Relaxed structures: GaP/In0.0625Ga0.9375As0.1875P0.8125 on GaP(001)

Each layer is strained to the substrate's lattice, and an alloy is one quasirandom cell.

A superlattice of the two layers (As5Ga46In2P43), relaxed in r2SCAN:
96
Lattice="7.6863 0 0 0 7.6863 0 0 0 32.9981" pbc="T T T"
Ga 3.852 0 0.668
Ga 7.673 0 0.657
Ga 3.853 3.843 0.715
Ga 7.675 3.843 0.673
P 1.917 0 2.013
P 5.766 0 2.034
P 1.911 3.843 2.034
P 5.774 3.843 2.055
Ga 1.917 1.917 3.383
Ga 5.767 1.917 3.396
Ga 1.917 5.769 3.383
Ga 5.767 5.769 3.396
P 0.002 1.919 4.748
P 3.839 1.92 4.744
P 0.002 5.767 4.748
P 3.839 5.766 4.744
Ga 0.001 0 6.103
Ga 3.841 0 6.102
Ga 0 3.843 6.102
Ga 3.841 3.843 6.102
P 1.919 0 7.456
P 5.766 0 7.456
P 1.92 3.843 7.461
P 5.765 3.843 7.461
Ga 1.918 1.918 8.813
Ga 5.768 1.918 8.816
Ga 1.918 5.768 8.813
Ga 5.768 5.769 8.816
P 0.003 1.918 10.179
P 3.84 1.911 10.161
P 0.003 5.768 10.179
P 3.84 5.775 10.161
Ga 0.005 0 11.546
Ga 3.838 0 11.535
Ga 0.005 3.843 11.532
Ga 3.839 3.843 11.49
P 5.741 3.843 12.849
P 1.927 0 12.916
P 5.76 0 12.892
P 1.947 3.843 12.87
Ga 5.744 1.941 14.222
Ga 5.744 5.745 14.222
Ga 1.945 1.944 14.255
Ga 1.945 5.742 14.255
P 7.673 2.018 15.543
P 7.673 5.668 15.543
P 3.861 1.925 15.64
P 3.861 5.762 15.64
Ga 3.886 0 17.007
In 7.653 0 16.993
Ga 3.889 3.843 17.013
Ga 7.638 3.843 16.999
As 1.917 3.843 18.424
P 5.767 3.843 18.428
As 2.011 0 18.51
P 5.679 0 18.493
Ga 5.75 1.927 19.82
Ga 5.75 5.759 19.82
Ga 1.933 1.942 19.911
Ga 1.933 5.744 19.911
P 3.867 1.926 21.231
P 7.661 1.915 21.212
P 3.867 5.76 21.231
P 7.661 5.772 21.212
Ga 3.852 0 22.598
Ga 7.676 0 22.597
Ga 3.895 3.843 22.559
Ga 7.635 3.843 22.561
As 1.936 3.843 23.947
P 1.923 0 23.969
P 5.763 0 23.969
P 5.752 3.843 23.951
Ga 5.749 1.933 25.312
Ga 5.749 5.754 25.312
Ga 1.941 1.893 25.367
Ga 1.941 5.793 25.367
P 7.667 2 26.648
P 7.667 5.686 26.648
P 3.867 1.91 26.734
P 3.867 5.776 26.734
Ga 3.899 0 28.119
In 7.636 0 28.122
Ga 3.886 3.843 28.09
Ga 7.64 3.843 28.082
As 1.919 3.843 29.505
P 5.763 3.843 29.507
As 2.015 0 29.61
P 5.67 0 29.63
Ga 5.743 1.949 30.927
Ga 5.743 5.737 30.927
Ga 1.938 1.948 31
Ga 1.938 5.738 31
P 3.859 1.948 32.34
P 7.667 1.929 32.3
P 3.859 5.738 32.34
P 7.667 5.757 32.3
